Relaxed crystal structures

TlNbF6 (R-3), relaxed in r2SCAN+rVV10:
{"group": "R-3", "cell": {"a": 5.508, "c": 15.619}, "sites": [["Tl", "3a", 0, 0, 0], ["Nb", "3b", 0, 0, 0.5], ["F", "18f", -0.0896, 0.2261, 0.5707]]}

PbMgF6 (R-3), relaxed in r2SCAN+rVV10:
{"group": "R-3", "cell": {"a": 5.055, "c": 14.208}, "sites": [["Pb", "3a", 0, 0, 0], ["Mg", "3b", 0, 0, 0.5], ["F", "18f", 0.0105, 0.3569, 0.2482]]}

LiSbF6 (R-3), relaxed in r2SCAN+rVV10:
{"group": "R-3", "cell": {"a": 4.952, "c": 13.597}, "sites": [["Li", "3a", 0, 0, 0], ["Sb", "3b", 0, 0, 0.5], ["F", "18f", 0.0095, 0.369, 0.2474]]}

CsBiF6 (R-3), relaxed in r2SCAN+rVV10:
{"group": "R-3", "cell": {"a": 7.835, "c": 7.999}, "sites": [["Cs", "3a", 0, 0, 0], ["Bi", "3b", 0, 0, 0.5], ["F", "18f", 0.0457, 0.2249, 0.6487]]}

CsAsF6 (R-3), relaxed in r2SCAN+rVV10:
{"group": "R-3", "cell": {"a": 7.57, "c": 7.778}, "sites": [["Cs", "3a", 0, 0, 0], ["As", "3b", 0, 0, 0.5], ["F", "18f", 0.0452, 0.2056, 0.6299]]}

CsBiF6 (Fm-3m), relaxed in r2SCAN+rVV10:
{"group": "Fm-3m", "cell": {"a": 9.894}, "sites": [["Bi", "4a", 0, 0, 0], ["Cs", "4b", 0.5, 0.5, 0.5], ["F", "24e", 0.2023, 0, 0]]}
